Relaxed point defects in Bi2TeO5 (Aem2)

Each is one defect in a periodic cell, named by the atoms that it adds and removes. Nearby atoms may have rearranged, and its site needn't be the most stable one. Unless it was free, the lattice is the bulk crystal's, which may come from another functional.

One interstitial H atom (Bi24HO60Te12, charge +1), loosely relaxed in r2SCAN+rVV10:
97
Lattice="-11.5418 0 0 0 8.2209 8.2457 0 8.2209 -8.2457" pbc="T T T"
O -0.029 8.211 -6.889
Te -7.302 6.896 -5.775
Te -4.264 9.549 -5.788
Bi -1.291 6.802 -5.724
Bi -10.293 9.526 -5.724
O -8.86 7.452 -4.901
O -2.758 8.968 -4.855
O -11.402 5.558 -4.46
O -5.033 10.681 -4.482
O -0.138 10.884 -4.498
O -6.56 5.816 -4.426
O -3.394 5.609 -4.083
O -0.007 8.218 -4.148
O -8.104 10.876 -4.114
O -9.184 4.115 -3.589
O -2.358 12.327 -3.596
Bi -10.279 6.837 -2.98
Te -4.242 6.907 -3.024
Te -7.302 9.555 -3.042
Bi -1.261 9.621 -2.985
Bi -7.23 4.112 -2.891
Bi -1.371 4.111 -2.857
Bi -4.296 12.332 -2.868
Bi -10.185 12.334 -2.775
O -8.869 9.018 -2.187
O -2.695 7.47 -2.141
O -4.999 2.387 -1.672
O -0.141 2.697 -1.712
O -0.141 5.523 -1.708
O -4.993 5.82 -1.684
O -6.549 10.622 -1.69
O -11.392 10.888 -1.718
O -11.394 13.776 -1.713
O -6.547 14.041 -1.689
O -0.003 8.217 -1.39
O -8.17 2.606 -1.324
O -8.167 5.62 -1.33
O -3.387 10.824 -1.316
O -3.388 13.852 -1.337
O -2.379 4.108 -0.889
O -9.169 12.336 -0.834
Te -7.291 1.329 -0.267
Bi -10.313 4.112 -0.269
Te -7.293 6.896 -0.269
Te -4.26 9.528 -0.274
Te -4.255 15.137 -0.277
Bi -1.264 1.393 -0.224
Bi -4.321 4.111 -0.175
Bi -1.269 6.829 -0.223
Bi -10.285 9.618 -0.233
Bi -10.283 15.044 -0.231
Bi -7.211 12.333 -0.139
Bi -1.362 12.333 -0.069
O -8.812 0.706 0.621
O -8.818 7.512 0.616
O -2.734 8.934 0.623
O -2.722 15.719 0.618
O -11.346 2.673 1.015
O -11.352 5.547 1.018
O -0.172 10.88 1.027
O -0.168 13.779 1.033
O -6.553 2.423 1.077
O -6.552 5.8 1.072
O -5.003 10.611 1.074
O -4.996 14.039 1.061
O -3.382 2.606 1.406
O -3.384 5.628 1.388
O -0.026 8.231 1.356
O -8.149 10.845 1.419
O -8.146 13.823 1.412
O -9.027 4.127 1.819
O -2.384 12.332 1.901
H -9.697 4.097 2.535
Bi -10.292 6.909 2.52
Te -4.26 6.894 2.456
Te -7.3 9.548 2.472
Bi -1.287 9.637 2.521
Bi -4.339 12.333 2.6
Bi -7.007 4.115 2.679
Bi -1.358 4.111 2.672
Bi -10.197 12.334 2.684
O -8.853 8.983 3.35
O -2.748 7.461 3.389
O -0.135 5.554 3.754
O -5.026 5.75 3.754
O -6.56 10.622 3.827
O -11.4 10.883 3.781
O -8.099 5.574 4.13
O -0.007 8.224 4.097
O -3.393 10.848 4.184
Te -7.301 6.891 5.207
Te -4.245 9.537 5.222
Bi -1.264 6.822 5.261
Bi -10.279 9.603 5.264
O -8.872 7.423 6.059
O -2.703 8.965 6.107
O -0.001 8.228 6.855

One interstitial H atom (Bi24HO60Te12, charge -1), relaxed in r2SCAN+rVV10:
97
Lattice="-11.5418 0 0 0 8.2209 8.2457 0 8.2209 -8.2457" pbc="T T T"
O -11.52 8.239 -6.883
Te -7.263 6.938 -5.777
Te -4.234 9.524 -5.768
Bi -10.258 9.676 -5.754
Bi -1.227 6.841 -5.729
O -8.774 7.525 -4.857
O -2.715 8.94 -4.857
O -11.353 5.568 -4.489
O -0.168 10.897 -4.486
O -6.505 5.845 -4.441
O -4.973 10.624 -4.427
O -11.515 8.223 -4.128
O -3.36 5.598 -4.039
O -8.134 10.853 -4.008
O -9.109 4.119 -3.66
O -2.396 12.545 -3.664
Bi -10.254 6.814 -2.986
Te -4.218 6.91 -3.014
Te -7.262 9.539 -2.998
Bi -1.215 9.599 -2.969
Bi -4.344 12.405 -2.95
Bi -7.162 4.103 -2.95
Bi -1.324 4.109 -2.845
Bi -10.183 12.356 -2.84
O -2.688 7.506 -2.123
O -8.776 8.923 -2.1
O -0.108 2.661 -1.763
O -11.412 13.79 -1.756
O -4.98 2.446 -1.675
O -0.163 5.571 -1.74
O -11.331 10.879 -1.745
O -6.538 13.988 -1.707
O -4.953 5.853 -1.642
O -6.528 10.593 -1.623
O -8.098 5.614 -1.416
O -11.51 8.229 -1.386
O -3.399 10.881 -1.422
O -3.393 13.871 -1.35
O -8.121 2.627 -1.339
O -2.338 4.052 -0.878
O -9.166 12.364 -0.876
Te -7.251 1.326 -0.304
Bi -1.253 1.413 -0.269
Te -7.328 6.903 -0.293
Te -4.162 9.568 -0.32
Bi -10.279 15.06 -0.259
Te -4.262 15.145 -0.282
Bi -1.236 6.856 -0.217
Bi -10.241 9.615 -0.222
Bi -10.155 4.128 -0.083
Bi -4.266 4.135 -0.111
Bi -7.236 12.322 -0.114
Bi -1.347 12.33 -0.08
O -8.944 7.391 0.505
O -2.538 9.09 0.476
O -8.776 0.735 0.605
O -2.739 15.732 0.624
O -11.352 2.664 0.968
O -11.354 5.569 1.021
O -0.125 10.902 1.007
O -0.175 13.807 0.984
O -6.49 2.381 1.057
O -6.647 5.785 1.056
O -4.873 10.642 1.051
O -4.997 14.041 1.05
O -3.359 2.587 1.431
O -11.522 8.243 1.366
O -8.143 13.878 1.421
O -3.298 5.564 1.477
O -8.203 10.904 1.493
O -9.154 3.976 1.885
O -2.344 12.318 1.894
Te -4.344 6.942 2.391
Te -7.17 9.519 2.401
Bi -10.261 6.86 2.523
Bi -1.253 9.66 2.5
Bi -7.201 4.107 2.603
Bi -1.377 4.146 2.63
Bi -10.125 12.332 2.633
Bi -4.302 12.312 2.602
H -5.741 8.226 3.321
O -2.896 7.6 3.392
O -8.622 8.856 3.394
O -0.178 5.598 3.721
O -5.073 5.76 3.685
O -6.459 10.695 3.709
O -11.31 10.866 3.728
O -8.122 5.626 4.12
O -11.535 8.226 4.088
O -3.4 10.824 4.154
Bi -1.306 6.814 5.22
Te -7.267 6.905 5.209
Te -4.26 9.538 5.23
Bi -10.25 9.585 5.25
O -8.842 7.433 6.082
O -2.69 8.995 6.1
O -11.523 8.238 6.836

One interstitial H atom (Bi24HO60Te12, atomic moments summing to 0.7 μB), relaxed in r2SCAN+rVV10:
97
Lattice="-11.5418 0 0 0 8.2209 8.2457 0 8.2209 -8.2457" pbc="T T T"
O -11.521 8.246 -6.888
Te -7.264 6.936 -5.783
Te -4.227 9.535 -5.768
Bi -10.247 9.669 -5.759
Bi -1.232 6.867 -5.725
O -8.786 7.521 -4.876
O -2.702 8.955 -4.865
O -11.359 5.579 -4.496
O -0.165 10.889 -4.491
O -6.506 5.855 -4.437
O -4.959 10.641 -4.429
O -3.364 5.603 -4.088
O -11.509 8.226 -4.127
O -8.128 10.845 -4.037
O -9.128 4.203 -3.643
O -2.376 12.496 -3.644
Bi -10.241 6.809 -2.993
Te -4.213 6.9 -3.032
Te -7.252 9.542 -3.011
Bi -1.213 9.595 -2.971
Bi -7.186 4.148 -2.919
Bi -1.325 4.112 -2.851
Bi -4.316 12.371 -2.916
Bi -10.175 12.352 -2.848
O -2.678 7.477 -2.14
O -8.759 8.922 -2.105
O -0.126 2.659 -1.76
O -11.327 10.876 -1.752
O -11.394 13.784 -1.75
O -4.997 2.418 -1.688
O -0.155 5.564 -1.741
O -4.952 5.815 -1.683
O -6.521 10.619 -1.65
O -6.535 14.013 -1.716
O -11.508 8.226 -1.386
O -8.134 2.631 -1.35
O -8.102 5.617 -1.323
O -3.396 10.883 -1.323
O -3.37 13.874 -1.338
O -2.357 4.015 -0.895
O -9.148 12.387 -0.891
Te -7.272 1.327 -0.313
Bi -1.256 1.417 -0.254
Te -7.276 6.928 -0.27
Te -4.212 9.544 -0.296
Te -4.245 15.149 -0.279
Bi -4.295 4.08 -0.17
Bi -1.227 6.85 -0.228
Bi -10.243 9.62 -0.232
Bi -7.21 12.368 -0.168
Bi -10.282 15.053 -0.249
Bi -10.161 4.117 -0.099
Bi -1.344 12.336 -0.096
O -8.798 0.749 0.596
O -8.832 7.487 0.592
O -2.645 8.991 0.558
O -2.735 15.741 0.64
O -6.494 2.39 1.034
O -11.369 2.677 0.985
O -11.336 5.576 1.015
O -0.131 10.898 0.996
O -0.176 13.803 1
O -4.987 14.031 1.042
O -6.547 5.855 1.101
O -4.975 10.558 1.102
O -3.363 2.596 1.418
O -3.317 5.571 1.446
O -11.521 8.246 1.355
O -8.13 13.868 1.412
O -8.199 10.899 1.46
O -9.136 3.98 1.86
O -2.365 12.257 1.863
Te -4.279 6.875 2.433
Te -7.237 9.591 2.442
Bi -10.272 6.863 2.524
Bi -1.249 9.669 2.494
Bi -7.195 4.091 2.588
Bi -1.348 4.124 2.641
Bi -4.307 12.32 2.591
Bi -10.152 12.359 2.643
H -5.771 8.241 3.087
O -2.84 7.556 3.407
O -8.679 8.907 3.411
O -0.159 5.584 3.731
O -11.321 10.883 3.736
O -5.044 5.773 3.752
O -6.494 10.707 3.759
O -8.133 5.605 4.12
O -11.539 8.227 4.088
O -3.382 10.839 4.168
Bi -1.287 6.805 5.239
Te -7.287 6.894 5.189
Te -4.249 9.543 5.211
Bi -10.272 9.583 5.263
O -8.837 7.444 6.075
O -2.728 8.953 6.114
O -11.531 8.23 6.841
